Relaxed point defects in SiTe3O12Na2FH (Cm)

Each is one defect in a periodic cell, named by the atoms that it adds and removes. Nearby atoms may have rearranged, and its site needn't be the most stable one. Unless it was free, the lattice is the bulk crystal's, which may come from another functional.

H in place of one O atom (F4H5Na8O47Si4Te12, charge +1), loosely relaxed in r2SCAN:
80
Lattice="3.778 -7.1445 -5.7963 -3.778 -7.1445 5.7963 -11.6994 0 0.0907" pbc="T T T"
O -4.288 -7.127 -5.374
O -8.286 -7.102 -3.997
O 1.034 -8.527 -3.926
O 0.994 -5.76 -3.908
O -4.928 -4.947 -3.867
O -4.86 -9.316 -3.85
Te -3.959 -10.711 -2.854
Te 1.899 -7.129 -2.913
Te -3.986 -3.591 -2.86
Na -0.953 -9.009 -2.785
Na -0.971 -5.274 -2.792
Na -6.778 -8.842 -2.705
Na -6.748 -5.461 -2.533
F 0.232 -10.708 -1.925
O -3.075 -9.317 -1.862
O -8.883 -8.51 -1.851
O -3.107 -5.006 -1.883
F 0.205 -3.569 -1.912
F -5.611 -7.183 -1.821
O 0.376 -7.144 -1.799
O -8.927 -5.717 -1.836
O -5.468 -10.704 -1.733
O -5.494 -3.581 -1.728
H -10.685 -10.675 -1.234
H -4.849 -7.186 -1.187
H -10.741 -3.562 -1.186
O -1.126 -13.055 -0.362
O -9.466 -10.69 -0.361
O -1.178 -8.428 -0.373
O -1.198 -5.879 -0.378
O -1.209 -1.42 -0.435
O -6.99 -11.996 -0.348
O -7.019 -9.436 -0.318
O -3.645 -7.167 -0.343
O -7.057 -4.837 -0.311
O -9.532 -3.53 -0.284
O -7.037 -2.297 -0.336
Si -0.178 -0.194 -0.055
Te -8.717 -12.492 0.032
Te -2.907 -12.485 0.017
Te -2.911 -8.967 0.036
Si -0.01 -7.146 -0.008
Te -2.945 -5.359 0.019
Te -2.981 -1.854 0.022
Si -5.835 -10.712 0.053
Te -8.76 -8.89 0.064
Te -8.797 -5.36 0.082
Si -5.878 -3.578 0.059
Te -8.758 -1.746 0.082
H -10.319 -12.873 0.299
O -4.674 -12.018 0.404
O -2.197 -10.733 0.386
O -4.676 -9.438 0.449
O -10.533 -8.427 0.43
O -8.091 -7.124 0.436
O -4.71 -4.872 0.418
O -2.274 -3.596 0.401
O -4.738 -2.266 0.443
O -10.565 -5.831 0.453
O -10.493 -1.099 0.511
O -6.241 -10.751 1.823
O -6.225 -3.569 1.833
O -8.648 -9.347 1.935
O -2.796 -8.53 1.923
O -12.062 -7.166 1.864
O -2.799 -5.785 1.9
O -8.644 -4.944 1.952
Na -4.794 -9.092 2.917
Te -13.577 -7.144 2.977
Na -10.567 -5.476 3.033
Na -4.735 -5.229 2.965
Na -10.592 -8.838 3.052
O -6.895 -9.332 3.921
F -9.394 -7.155 3.94
O -12.674 -5.737 3.933
O -6.829 -4.986 3.92
O -12.723 -8.551 3.981
O -3.359 -7.073 4.089
H -8.627 -7.149 4.552
O -7.362 -7.161 5.41

H in place of one Si atom (F4H5Na8O48Si3Te12, charge -3), loosely relaxed in r2SCAN:
80
Lattice="3.778 -7.1445 -5.7963 -3.778 -7.1445 5.7963 -11.6994 0 0.0907" pbc="T T T"
O -4.157 -7.168 -5.418
H -6.808 -7.358 -5.35
O -4.79 -9.322 -3.855
O 0.896 -8.516 -3.867
O 0.903 -5.779 -3.864
O -4.764 -4.983 -3.84
O -8.243 -7.157 -3.67
Te 1.875 -7.152 -2.908
Na -6.862 -5.501 -2.856
Na -6.861 -8.803 -2.795
Na -0.936 -9.091 -2.743
Na -0.933 -5.208 -2.741
F 0.269 -10.731 -1.863
O -3.059 -9.32 -1.898
F -5.633 -7.147 -1.858
O -3.042 -4.972 -1.888
F 0.269 -3.566 -1.86
O -5.506 -10.691 -1.773
O -9.05 -8.645 -1.776
O -9.051 -5.653 -1.776
O -5.494 -3.625 -1.765
O 0.377 -7.146 -1.747
H -4.861 -7.144 -1.232
H -10.666 -10.75 -1.12
H -10.666 -3.55 -1.121
O -1.192 -8.415 -0.405
O -3.631 -7.146 -0.421
O -1.184 -5.879 -0.388
O -7.01 -2.35 -0.37
O -1.267 -12.959 -0.343
O -7.02 -11.972 -0.346
O -9.506 -10.741 -0.273
O -7.065 -9.438 -0.335
O -7.06 -4.876 -0.333
O -9.503 -3.552 -0.265
O -1.276 -1.33 -0.346
Te -2.939 -12.497 0.035
Si -5.86 -10.683 0.033
Te -2.94 -8.951 0.006
Si -0.024 -7.151 0.005
Te -2.933 -5.342 0.012
Si -5.852 -3.625 0.028
Te -2.946 -1.801 0.034
Te -8.74 -12.557 0.065
Te -8.815 -8.935 0.071
Te -8.808 -5.377 0.073
Te -8.715 -1.757 0.053
O -4.739 -9.362 0.329
O -4.731 -4.933 0.35
O -4.699 -11.962 0.398
O -2.299 -10.677 0.4
O -8.123 -7.156 0.406
O -2.295 -3.615 0.403
O -4.704 -2.334 0.402
O -10.411 -13.089 0.526
O -10.572 -8.441 0.516
O -10.568 -5.859 0.524
O -10.45 -1.281 0.507
O -6.206 -10.684 1.809
O -2.79 -8.544 1.843
O -2.781 -5.748 1.85
O -6.217 -3.601 1.802
O -8.663 -9.353 1.933
O -12.097 -7.161 1.864
O -8.656 -4.955 1.932
Te -7.73 -10.722 2.927
Te -1.911 -7.148 2.886
Te -7.736 -3.58 2.923
Na -10.564 -8.809 3.06
Na -10.56 -5.483 3.073
Na -4.663 -8.936 3.252
Na -4.656 -5.365 3.256
O -6.927 -9.314 3.886
O -12.663 -8.575 3.948
F -9.398 -7.152 3.937
O -3.389 -7.157 3.901
O -12.647 -5.745 3.945
O -6.922 -4.98 3.885
H -8.609 -7.149 4.636
O -7.563 -7.148 5.462

H in place of one Si atom (F4H5Na8O48Si3Te12, charge -2, atomic moments summing to 0.9 μB), loosely relaxed in r2SCAN:
80
Lattice="3.778 -7.1445 -5.7963 -3.778 -7.1445 5.7963 -11.6994 0 0.0907" pbc="T T T"
O -4.17 -7.164 -5.393
H -6.801 -7.369 -5.346
O 0.926 -8.522 -3.881
O 0.926 -5.775 -3.88
O -4.789 -9.332 -3.845
O -4.769 -4.971 -3.834
O -8.236 -7.159 -3.677
Na -6.842 -8.796 -2.776
Te -9.799 -7.151 -2.805
Na -6.835 -5.528 -2.83
Na -0.912 -9.109 -2.736
Na -0.906 -5.189 -2.73
O -3.043 -9.344 -1.893
O -3.031 -4.956 -1.888
F 0.233 -10.784 -1.81
O -9.038 -8.642 -1.773
F -5.594 -7.154 -1.839
O 0.387 -7.148 -1.761
O -9.039 -5.652 -1.776
F 0.232 -3.506 -1.809
O -5.488 -10.702 -1.748
O -5.48 -3.607 -1.743
H -4.821 -7.151 -1.212
H -10.677 -10.768 -1.095
H -10.679 -3.52 -1.098
O -1.353 -13.215 -0.395
O -1.162 -8.434 -0.419
O -3.597 -7.15 -0.395
O -1.159 -5.867 -0.409
O -1.357 -1.082 -0.404
O -7.027 -11.957 -0.334
O -9.496 -10.731 -0.274
O -7.044 -9.417 -0.325
O -7.042 -4.888 -0.326
O -9.491 -3.551 -0.269
O -7.008 -2.355 -0.348
Te -3.016 -12.533 0.04
Si -5.873 -10.669 0.049
Te -2.898 -8.972 0.002
Si -0.005 -7.15 0.001
Te -2.895 -5.326 0.004
Si -5.862 -3.639 0.043
Te -3.015 -1.768 0.04
Te -8.745 -12.551 0.07
Te -8.803 -8.93 0.078
Te -8.8 -5.372 0.076
Te -8.71 -1.757 0.063
O -2.244 -10.769 0.322
O -2.241 -3.53 0.327
O -4.735 -11.96 0.449
O -4.689 -9.392 0.356
O -8.117 -7.15 0.411
O -4.687 -4.909 0.361
O -10.425 -13.074 0.511
O -10.559 -8.435 0.511
O -10.56 -5.852 0.51
O -4.731 -2.343 0.456
O -10.456 -1.287 0.503
O -6.206 -10.641 1.829
O -2.712 -8.605 1.835
O -2.716 -5.694 1.838
O -6.214 -3.653 1.826
O -8.658 -9.339 1.946
O -12.081 -7.154 1.855
O -8.659 -4.962 1.943
Te -7.736 -10.711 2.931
Te -1.896 -7.146 2.873
Te -7.74 -3.593 2.929
Na -10.598 -8.844 3.032
Na -10.594 -5.453 3.045
Na -4.693 -8.932 3.129
Na -4.685 -5.369 3.147
O -3.424 -7.158 3.813
O -6.934 -9.287 3.915
F -9.475 -7.153 3.923
O -6.935 -5.017 3.912
O -12.662 -8.556 3.962
O -12.652 -5.752 3.951
H -8.736 -7.152 4.624
O -7.664 -7.15 5.502

H in place of one Te atom (F4H5Na8O48Si4Te11, charge -5), loosely relaxed in r2SCAN:
80
Lattice="3.778 -7.1445 -5.7963 -3.778 -7.1445 5.7963 -11.6994 0 0.0907" pbc="T T T"
O -4.303 -7.149 -5.429
O 0.949 -8.542 -3.997
O -8.305 -7.116 -4.036
O 1.013 -5.808 -4.016
O -4.846 -5.048 -3.858
O -4.855 -9.243 -3.849
H 2.482 -6.915 -3.817
Te -3.97 -10.667 -2.87
Na -7.035 -8.716 -2.859
Te -3.972 -3.621 -2.872
Na -6.973 -5.56 -2.808
Na -0.549 -8.862 -2.489
Na -0.525 -5.456 -2.526
O -3.109 -9.248 -1.875
O -3.117 -5.049 -1.883
F 0.279 -10.786 -1.806
O -5.516 -10.616 -1.773
O -8.957 -8.7 -1.778
F -5.66 -7.161 -1.826
O -8.943 -5.558 -1.783
O -5.529 -3.701 -1.785
F 0.282 -3.524 -1.824
O 0.43 -7.153 -1.518
H -4.886 -7.157 -1.186
H -10.617 -10.771 -1.075
H -10.627 -3.529 -1.077
O -1.209 -13.011 -0.502
O -1.216 -1.268 -0.481
O -7.077 -11.975 -0.392
O -7.106 -2.339 -0.399
O -1.224 -8.431 -0.283
O -3.712 -7.148 -0.324
O -1.226 -5.879 -0.307
O -9.542 -10.774 -0.229
O -7.002 -9.448 -0.179
O -6.995 -4.859 -0.165
O -9.57 -3.515 -0.207
Si -0.088 -14.281 0.002
Si -5.881 -10.718 0.046
Te -2.952 -8.964 0.039
Te -8.798 -8.88 -0.003
Te -8.8 -5.41 -0.002
Te -2.946 -5.329 0.031
Si -5.887 -3.574 0.038
Te -8.796 -12.522 0.057
Te -2.952 -12.511 0.055
Si -11.631 -7.149 0.121
Te -8.814 -1.767 0.064
Te -2.961 -1.786 0.067
O -4.759 -12.008 0.244
O -4.783 -2.278 0.188
O -2.268 -10.708 0.341
O -2.253 -3.589 0.315
O -10.548 -13.009 0.412
O -10.56 -1.264 0.444
O -4.705 -9.441 0.468
O -8.1 -7.144 0.521
O -4.694 -4.837 0.472
O -10.526 -8.465 0.675
O -10.53 -5.829 0.674
O -6.208 -10.834 1.838
O -6.209 -3.445 1.835
O -8.629 -9.407 1.922
O -2.847 -8.522 1.928
O -12.101 -7.148 1.908
O -2.836 -5.764 1.925
O -8.625 -4.879 1.92
Te -1.926 -7.145 2.889
Na -10.554 -8.822 3.04
Na -10.549 -5.47 3.035
Na -4.751 -5.165 3.031
Na -4.752 -9.122 3.055
O -6.858 -9.389 3.921
F -9.405 -7.145 3.915
O -6.858 -4.906 3.914
O -12.736 -8.555 3.957
O -3.42 -7.15 4.007
O -12.717 -5.743 3.95
H -8.527 -7.145 4.53
O -7.439 -7.145 5.222

H in place of one Te atom (F4H5Na8O48Si4Te11, charge -4, atomic moments summing to 0.8 μB), loosely relaxed in r2SCAN:
80
Lattice="3.778 -7.1445 -5.7963 -3.778 -7.1445 5.7963 -11.6994 0 0.0907" pbc="T T T"
Si 3.695 -7.133 -5.783
O -4.298 -7.146 -5.428
O 0.958 -8.575 -3.978
O -8.302 -7.11 -4.027
O 1.009 -5.807 -4.007
O -4.837 -5.036 -3.856
O -4.84 -9.244 -3.838
H 2.481 -6.904 -3.826
Te -3.959 -10.674 -2.871
Te -3.958 -3.618 -2.87
Na -7.101 -8.707 -2.817
Na -7.011 -5.544 -2.795
Na -0.642 -8.971 -2.569
Na -0.575 -5.355 -2.593
O -3.067 -9.261 -1.879
O -3.064 -5.049 -1.902
F 0.28 -10.802 -1.807
O -5.503 -10.628 -1.778
F -5.671 -7.154 -1.839
O -5.513 -3.692 -1.788
F 0.293 -3.504 -1.822
O -9.084 -8.556 -1.713
O -9.012 -5.636 -1.744
O 0.34 -7.177 -1.553
H -4.898 -7.153 -1.217
H -10.617 -10.765 -1.083
H -10.616 -3.526 -1.077
O -1.208 -13.009 -0.489
O -1.209 -1.272 -0.466
O -7.069 -11.977 -0.391
O -3.666 -7.148 -0.362
O -7.094 -2.336 -0.39
O -7.025 -9.448 -0.268
O -1.194 -8.427 -0.272
O -1.177 -5.906 -0.322
O -9.519 -10.755 -0.245
O -6.995 -4.86 -0.214
O -9.553 -3.522 -0.206
Si -5.878 -10.708 0.023
Te -2.939 -8.96 0.032
Te -8.797 -8.868 0.038
Te -8.787 -5.413 0.023
Te -2.921 -5.344 0.009
Si -5.874 -3.584 0.028
Te -8.793 -12.519 0.058
Te -2.952 -12.514 0.062
Te -8.806 -1.766 0.075
Te -2.95 -1.795 0.079
Si -11.648 -7.163 0.223
O -4.768 -2.295 0.212
O -4.75 -11.987 0.265
O -2.223 -3.617 0.314
O -10.547 -12.995 0.409
O -2.263 -10.697 0.352
O -4.709 -9.409 0.43
O -4.677 -4.862 0.436
O -10.555 -1.261 0.445
O -8.09 -7.141 0.581
O -10.536 -5.858 0.646
O -10.545 -8.451 0.673
O -6.213 -10.781 1.815
O -6.2 -3.484 1.828
O -8.623 -9.397 1.931
O -2.835 -8.518 1.912
O -12.094 -7.147 1.94
O -2.809 -5.775 1.894
O -8.629 -4.886 1.922
Te -1.932 -7.147 2.908
Na -10.546 -5.476 3.05
Na -4.747 -5.197 3.023
Na -4.748 -9.096 3.056
Na -10.553 -8.832 3.072
O -6.846 -9.393 3.93
F -9.397 -7.15 3.919
O -6.854 -4.911 3.921
O -12.747 -8.56 3.964
O -3.441 -7.144 3.996
O -12.729 -5.736 3.95
H -8.531 -7.153 4.533
O -7.435 -7.152 5.245

Si in place of one F atom (F3H4Na8O48Si5Te12, charge +1), loosely relaxed in r2SCAN:
80
Lattice="3.778 -7.1445 -5.7963 -3.778 -7.1445 5.7963 -11.6994 0 0.0907" pbc="T T T"
O -4.199 -7.198 -5.466
O 0.994 -8.453 -3.959
O -8.301 -7.155 -4.007
O 1 -5.71 -3.965
O -4.828 -9.259 -3.906
O -4.763 -5.022 -3.871
Na -6.851 -8.75 -2.953
Te 1.906 -7.089 -2.955
Te -3.981 -10.654 -2.889
Na -6.74 -5.634 -2.87
Na -0.915 -8.939 -2.779
Na -0.909 -5.207 -2.816
F 0.192 -10.688 -1.958
F 0.174 -3.496 -1.959
O -3.057 -9.245 -1.931
O -8.965 -8.571 -1.858
O -8.907 -5.719 -1.943
O -3.004 -4.918 -1.885
O 0.389 -7.083 -1.823
O -5.481 -10.626 -1.723
O -5.449 -3.6 -1.702
O -6.091 -7.187 -1.468
H -10.737 -10.762 -1.272
H -10.792 -3.495 -1.193
O -1.176 -8.312 -0.461
O -1.158 -1.2 -0.484
O -1.119 -12.909 -0.398
O -7.013 -11.946 -0.369
O -9.452 -10.762 -0.408
O -1.103 -5.729 -0.357
O -7.14 -2.608 -0.441
O -3.578 -7.037 -0.347
O -9.645 -3.49 -0.311
O -6.998 -9.38 -0.204
Si -6.248 -7.797 -0.054
Si 0.015 -14.227 -0.045
Te -8.714 -12.578 0.05
Te -2.865 -12.397 -0.014
Si -5.813 -10.755 0.022
Te -8.929 -8.985 0.028
Te -2.901 -8.816 -0.042
Si 0.007 -7.058 -0.044
Te -8.702 -5.266 0.015
Te -2.885 -5.277 0.009
Te -8.808 -1.781 0.007
Te -2.886 -1.687 -0.042
Si -5.668 -3.347 0.073
O -4.769 -9.237 0.276
O -4.636 -11.923 0.395
O -2.283 -10.594 0.373
O -10.635 -8.463 0.443
O -8.009 -7.349 0.411
O -10.397 -5.924 0.432
O -4.687 -4.734 0.398
O -2.287 -3.469 0.362
O -4.702 -2.04 0.372
O -10.528 -1.205 0.418
O -10.49 -12.966 0.461
H -5.776 -7.26 1.238
O -6.24 -3.566 1.732
O -6.188 -10.674 1.8
O -12.059 -7.088 1.83
O -8.741 -9.461 1.892
O -2.805 -8.46 1.85
O -2.756 -5.657 1.889
O -8.676 -4.875 2.019
Te -1.879 -7.096 2.842
Te -7.723 -10.727 2.916
Na -4.748 -5.233 2.945
Na -4.737 -8.951 3.002
Na -10.63 -8.848 2.995
Na -10.574 -5.48 3.001
O -6.908 -9.25 3.871
O -12.702 -8.533 3.911
F -9.433 -7.188 3.947
O -6.809 -4.866 3.904
O -3.382 -7.066 3.974
O -12.661 -5.737 3.951
H -8.633 -7.11 4.52
O -7.361 -7.041 5.334

Si in place of one F atom (F3H4Na8O48Si5Te12, charge +3), loosely relaxed in r2SCAN:
80
Lattice="3.778 -7.1445 -5.7963 -3.778 -7.1445 5.7963 -11.6994 0 0.0907" pbc="T T T"
O -4.36 -7.178 -5.354
Si -3.011 -7.993 -4.553
O -4.582 -9.113 -3.884
O 0.996 -8.54 -3.883
O -8.321 -7.083 -3.917
O 0.938 -5.783 -3.883
O -4.894 -4.946 -3.831
Na -7.086 -5.117 -3.002
Te 1.859 -7.142 -2.891
Na -1.076 -5.368 -2.878
Te -3.936 -10.753 -2.819
Na -6.85 -8.86 -2.778
Na -0.855 -9.055 -2.647
F 0.195 -10.789 -1.874
O -3.108 -4.952 -1.859
F 0.03 -3.643 -1.946
O -5.497 -10.65 -1.775
O -3.005 -9.397 -1.824
O -8.912 -8.513 -1.814
O 0.358 -7.168 -1.757
O -8.961 -5.724 -1.817
O -5.522 -3.496 -1.72
H 0.743 -3.681 -1.304
H -10.753 -10.719 -1.16
O -1.21 -13.011 -0.381
O -3.63 -7.17 -0.389
O -1.22 -5.904 -0.398
O -7.129 -4.669 -0.393
O -1.198 -1.255 -0.371
O -7.044 -11.991 -0.312
O -9.511 -10.663 -0.311
O -7.027 -9.415 -0.342
O -1.181 -8.441 -0.326
O -9.588 -3.606 -0.338
H -4.588 -7.181 -0.185
O -6.995 -2.054 -0.085
Si -0.067 -14.257 0.019
Te -2.957 -12.517 0.048
Si -0.01 -7.141 0.01
Te -2.893 -5.264 0.03
Te -8.984 -1.854 -0.037
Te -2.924 -1.793 0.042
Te -8.816 -12.416 0.066
Si -5.871 -10.689 0.065
Te -2.877 -9.059 0.08
Te -8.761 -8.867 0.079
Te -8.793 -5.399 0.069
Si -5.8 -3.644 0.053
O -4.712 -11.979 0.394
O -4.696 -9.384 0.402
O -8.022 -7.104 0.445
O -4.726 -4.972 0.351
O -2.214 -3.546 0.425
O -10.538 -12.999 0.468
O -2.213 -10.783 0.465
O -10.521 -8.396 0.496
O -10.564 -5.834 0.468
O -4.67 -2.364 0.456
O -10.622 -1.301 0.559
O -6.25 -10.695 1.829
O -6.208 -3.629 1.835
O -8.633 -9.306 1.945
O -2.82 -8.513 1.914
O -12.089 -7.112 1.882
O -2.831 -5.751 1.894
O -8.709 -4.836 1.905
Na -10.568 -8.69 2.946
Te -1.917 -7.115 2.88
Te -7.76 -10.683 2.956
Na -4.792 -9.019 3
Na -10.62 -5.407 3.043
Na -4.765 -5.298 3.055
O -12.705 -8.583 3.924
O -6.902 -5.044 3.933
O -6.878 -9.297 3.951
O -3.388 -7.177 4.044
F -9.452 -7.09 3.989
O -12.696 -5.768 4.005
H -8.64 -7.115 4.552
O -7.472 -7.162 5.473

Si in place of one F atom (F3H4Na8O48Si5Te12, charge +5), loosely relaxed in r2SCAN:
80
Lattice="3.778 -7.1445 -5.7963 -3.778 -7.1445 5.7963 -11.6994 0 0.0907" pbc="T T T"
O -4.355 -7.144 -5.528
O -8.254 -7.154 -3.971
O 1.037 -8.55 -3.861
Si -4.553 -7.124 -3.912
O 1.043 -5.757 -3.86
O -4.717 -5.582 -3.583
O -4.713 -8.629 -3.491
Na -7.065 -9.261 -2.984
Na -7.112 -4.986 -3.024
Na -0.94 -8.989 -2.806
Te -9.774 -7.157 -2.804
Na -0.941 -5.307 -2.81
Te -3.911 -10.749 -2.722
Te -3.917 -3.544 -2.728
F 0.029 -10.734 -1.937
F 0.016 -3.56 -1.948
O -2.97 -9.388 -1.792
O -8.844 -8.507 -1.809
O 0.414 -7.15 -1.759
O -8.826 -5.823 -1.81
O -3 -4.933 -1.806
O -5.496 -10.688 -1.71
O -5.504 -3.606 -1.714
H 0.794 -10.631 -1.359
H 0.8 -3.662 -1.396
O -9.496 -3.673 -0.606
O -9.521 -10.627 -0.518
O -1.182 -13.021 -0.401
O -3.618 -7.154 -0.374
O -1.182 -5.881 -0.367
O -1.177 -1.279 -0.396
O -7.009 -9.423 -0.281
O -1.172 -8.423 -0.35
O -7.011 -4.863 -0.284
Te -8.86 -12.351 -0.194
O -7.051 -11.998 -0.224
H -4.568 -7.16 -0.152
O -7.051 -2.283 -0.184
Te -8.864 -1.953 -0.208
Te -2.928 -12.519 0.073
Si -5.825 -10.669 0.114
Te -2.851 -9.057 0.094
Te -8.74 -8.864 0.075
Si -11.683 -7.143 0.077
Te -8.746 -5.418 0.061
Te -2.857 -5.249 0.084
Si -5.824 -3.63 0.116
Te -2.924 -1.781 0.073
O -4.671 -9.384 0.439
O -4.675 -4.917 0.429
O -2.185 -3.521 0.436
O -4.69 -2.327 0.449
O -10.475 -12.967 0.5
O -4.689 -11.974 0.451
O -2.18 -10.785 0.451
O -10.501 -8.43 0.489
O -10.511 -5.834 0.476
O -10.472 -1.365 0.505
O -8.059 -7.137 0.638
O -8.806 -9.759 1.833
O -12.058 -7.131 1.83
O -8.827 -4.451 1.796
O -6.248 -10.731 1.882
O -2.813 -8.535 1.928
O -2.827 -5.762 1.923
O -6.24 -3.575 1.888
Te -1.885 -7.141 2.815
Na -10.502 -8.718 2.929
Na -10.518 -5.526 2.921
Na -4.802 -8.964 3.008
Na -4.802 -5.323 3.012
O -12.607 -8.551 3.821
O -12.632 -5.72 3.824
O -6.924 -9.217 3.947
F -9.339 -7.121 3.888
O -6.933 -5.092 3.941
O -3.282 -7.158 4.072
H -8.623 -7.135 4.562
O -7.454 -7.152 5.533
Si -3.85 -7.146 5.775

Si in place of one F atom (F3H4Na8O48Si5Te12, charge +2, atomic moments summing to 0.8 μB), loosely relaxed in r2SCAN:
80
Lattice="3.778 -7.1445 -5.7963 -3.778 -7.1445 5.7963 -11.6994 0 0.0907" pbc="T T T"
O -4.197 -7.206 -5.463
O 0.987 -8.436 -3.959
O -8.284 -7.136 -3.981
O -4.841 -9.281 -3.904
O 1.023 -5.687 -3.947
O -4.76 -5.002 -3.881
Na -6.876 -8.792 -2.958
Te 1.906 -7.088 -2.955
Te -3.946 -10.641 -2.889
Na -6.727 -5.607 -2.893
Na -0.924 -8.933 -2.799
Na -0.935 -5.23 -2.838
F 0.188 -10.674 -1.962
F 0.153 -3.525 -1.961
O -3.071 -9.219 -1.928
O -8.961 -8.562 -1.864
O -8.874 -5.7 -1.908
O -3.011 -4.908 -1.888
O -5.474 -10.658 -1.752
O 0.408 -7.056 -1.809
O -5.442 -3.572 -1.717
O -6.037 -7.154 -1.417
H -10.742 -10.753 -1.28
H -10.829 -3.521 -1.195
O -1.173 -8.314 -0.48
O -1.154 -1.196 -0.458
O -1.11 -12.899 -0.384
O -7.007 -11.962 -0.384
O -9.441 -10.757 -0.409
O -1.122 -5.741 -0.359
O -7.17 -2.689 -0.434
O -3.597 -7.035 -0.349
O -9.652 -3.52 -0.289
O -6.999 -9.374 -0.229
Si 0.016 -14.226 -0.04
Te -8.711 -12.576 0.046
Te -2.858 -12.391 -0.01
Si -5.828 -10.779 0.01
Te -8.927 -8.976 0.021
Te -2.894 -8.806 -0.046
Si -6.136 -7.868 -0.006
Si -0.022 -7.072 -0.037
Te -8.783 -5.298 0.025
Te -2.894 -5.263 0.009
Te -8.804 -1.784 0.011
Te -2.889 -1.676 -0.043
Si -5.656 -3.34 0.067
O -4.807 -9.196 0.224
O -7.987 -7.304 0.334
O -4.625 -11.902 0.4
O -2.297 -10.579 0.372
O -10.63 -8.452 0.44
O -4.705 -4.737 0.385
O -2.301 -3.461 0.373
O -4.709 -2.024 0.359
O -10.53 -1.224 0.424
O -10.481 -12.979 0.465
O -10.451 -5.921 0.48
H -5.793 -7.291 1.307
O -6.209 -3.535 1.749
O -6.187 -10.661 1.782
O -2.826 -8.462 1.845
O -12.079 -7.117 1.829
O -8.711 -9.416 1.884
O -2.766 -5.664 1.885
O -8.603 -4.915 1.983
Te -1.891 -7.1 2.845
Te -7.714 -10.708 2.908
Na -4.723 -8.955 3.039
Na -10.637 -8.873 2.982
Na -10.568 -5.486 2.997
Na -4.737 -5.23 2.956
O -6.889 -9.241 3.869
O -12.713 -8.551 3.917
F -9.439 -7.195 3.933
O -12.662 -5.745 3.95
O -6.797 -4.858 3.904
O -3.387 -7.075 3.981
H -8.647 -7.108 4.509
O -7.357 -7.027 5.341

Si in place of one F atom (F3H4Na8O48Si5Te12, charge +4, atomic moments summing to 0.6 μB), loosely relaxed in r2SCAN:
80
Lattice="3.778 -7.1445 -5.7963 -3.778 -7.1445 5.7963 -11.6994 0 0.0907" pbc="T T T"
Si 3.722 -7.094 -5.756
O -4.308 -7.176 -5.463
O -4.442 -9.121 -3.923
O 0.847 -8.463 -3.891
O -8.365 -7.085 -3.899
O 0.916 -5.739 -3.877
O -4.822 -5.001 -3.842
Na -7.105 -5.139 -3.081
Te 1.82 -7.106 -2.874
Te -3.988 -10.731 -2.761
Na -6.939 -8.847 -2.795
Na -1.022 -5.284 -2.799
Na -0.641 -9.152 -2.289
F 0.089 -3.583 -1.855
F 0.303 -10.974 -1.848
O -5.567 -10.604 -1.805
O -2.998 -9.368 -1.819
O -9.007 -8.537 -1.828
O -9.004 -5.683 -1.81
O -3.077 -4.909 -1.84
O -5.528 -3.596 -1.837
O 0.334 -7.108 -1.722
H -10.643 -10.859 -1.116
H -10.873 -3.606 -1.144
O -1.214 -12.993 -0.358
O -3.639 -7.124 -0.402
O -7.086 -4.843 -0.379
O -7.04 -11.961 -0.335
O -9.507 -10.707 -0.26
O -7.06 -9.391 -0.345
O -1.23 -8.358 -0.29
O -1.188 -5.81 -0.348
O -9.514 -3.548 -0.258
O -7.041 -2.233 -0.278
O -1.2 -1.244 -0.348
H -4.606 -7.134 -0.239
Si -5.818 -3.798 -0.204
Si -5.902 -10.663 0.044
Te -2.884 -5.239 0.044
Te -8.953 -1.737 -0.011
Te -2.936 -1.718 0.032
Te -8.776 -12.499 0.066
Te -2.947 -12.467 0.058
Te -2.913 -9.011 0.098
Te -8.806 -8.888 0.071
Si -11.721 -7.102 0.15
Te -8.821 -5.389 0.078
O -4.705 -11.935 0.322
O -4.731 -9.342 0.349
O -4.846 -2.261 0.339
O -8.093 -7.116 0.424
O -4.72 -4.918 0.365
O -10.532 -13.01 0.493
O -2.212 -10.73 0.463
O -10.564 -8.405 0.494
O -10.572 -5.805 0.539
O -2.361 -3.479 0.512
O -10.623 -1.295 0.604
Si -6.348 -1.74 1.199
O -6.197 -10.668 1.821
O -6.213 -3.374 1.814
O -8.635 -9.318 1.942
O -2.871 -8.478 1.924
O -12.106 -7.103 1.901
O -2.86 -5.749 1.887
O -8.596 -4.876 1.924
Te -7.728 -10.704 2.892
Na -10.621 -8.711 2.911
Te -1.934 -7.1 2.896
Na -10.642 -5.401 3.017
Na -4.786 -9.011 3.059
Na -4.749 -5.381 3.094
O -12.765 -8.591 3.921
F -9.477 -7.1 3.917
O -6.847 -4.983 3.915
O -6.937 -9.299 3.974
O -12.738 -5.719 3.976
O -3.403 -7.165 4.067
H -8.684 -7.082 4.486
O -7.481 -7.115 5.438
